Relaxed structures: Al0.0625Ga0.9375As0.5625Sb0.4375/In0.75Al0.25As on InP(001)

Each layer is strained to the substrate's lattice, and an alloy is one quasirandom cell.

A superlattice of the two layers (Al7As39Ga22In19Sb9), relaxed in r2SCAN:
96
Lattice="8.3226 0 0 0 8.3226 0 0 0 35.6873" pbc="T T T"
Ga 4.165 0.02 0.827
Ga 4.244 4.135 0.8
Ga 8.228 4.169 0.827
Al 8.317 8.318 0.825
As 2.087 0.015 2.198
As 6.234 0.005 2.197
As 6.222 4.149 2.268
Sb 2.089 4.153 2.275
Ga 6.235 2.038 3.642
Ga 6.169 6.273 3.59
Ga 2.083 1.961 3.713
Ga 2.169 6.369 3.66
As 4.173 2.03 5.052
As 8.309 2.009 5.058
As 4.182 6.3 5.059
Sb 8.315 6.281 5.112
Ga 4.163 4.161 6.337
Ga 0.002 4.024 6.449
Ga 4.177 0.013 6.519
Ga 8.31 0.106 6.63
As 2.114 0.044 7.959
As 6.209 0.046 7.95
Sb 2.117 4.129 7.959
Sb 6.209 4.129 7.959
Ga 2.08 6.349 9.379
Ga 6.241 6.367 9.353
Ga 2.191 1.985 9.49
Ga 6.136 1.966 9.469
As 4.18 2.01 10.946
Sb 4.178 6.287 10.936
Sb 8.309 2.013 10.955
Sb 8.304 6.318 10.952
Ga 4.246 4.043 12.325
Ga 8.211 4.162 12.422
Ga 4.167 0.094 12.491
Al 0 0.009 12.658
Sb 2.102 4.134 13.831
As 6.195 4.124 13.841
As 2.143 0.042 13.945
As 6.184 0.03 13.939
Ga 6.114 6.212 15.221
Ga 6.217 2.103 15.333
Ga 2.226 6.305 15.292
Ga 2.098 2.034 15.406
Sb 8.314 6.249 16.65
As 8.305 2.07 16.704
As 4.174 2.171 16.767
As 4.186 6.15 16.756
In 4.184 -0.001 18.247
Al 4.162 4.157 18.241
In 8.301 0.067 18.376
In 0.009 4.091 18.357
As 2.227 4.16 19.77
As 6.105 4.152 19.754
As 6.195 0.009 19.889
As 2.127 8.32 19.856
In 2.173 2.098 21.393
In 6.155 2.115 21.403
In 2.153 6.221 21.417
In 6.179 6.208 21.389
As 0.002 2.096 22.841
As 8.31 6.229 22.885
As 4.163 2.086 23.1
As 4.187 6.238 23.108
In 8.295 0.022 24.432
In 8.297 4.142 24.439
Al 4.181 0.013 24.455
Al 4.18 4.151 24.455
As 2.177 4.162 25.844
As 2.184 0 25.865
As 6.137 4.062 25.941
As 6.129 0.101 25.962
In 2.136 2.096 27.429
Al 6.184 2.097 27.429
In 2.144 6.227 27.426
In 6.184 6.23 27.429
As 8.224 2.085 28.811
As 0.006 6.242 28.903
As 4.261 2.182 28.985
As 4.16 6.144 29.085
In 8.317 0.025 30.431
In 8.304 4.141 30.443
In 4.163 0.027 30.494
Al 4.179 4.139 30.496
As 2.165 4.14 31.922
As 2.058 0.015 32.035
As 6.156 4.16 31.957
As 6.262 8.32 32.02
In 2.074 2.114 33.584
In 6.25 2.086 33.552
In 2.092 6.205 33.559
In 6.229 6.233 33.562
As 4.18 2.073 35.136
As 8.311 6.233 35.15
As 8.304 2.091 35.171
As 4.169 6.242 35.168
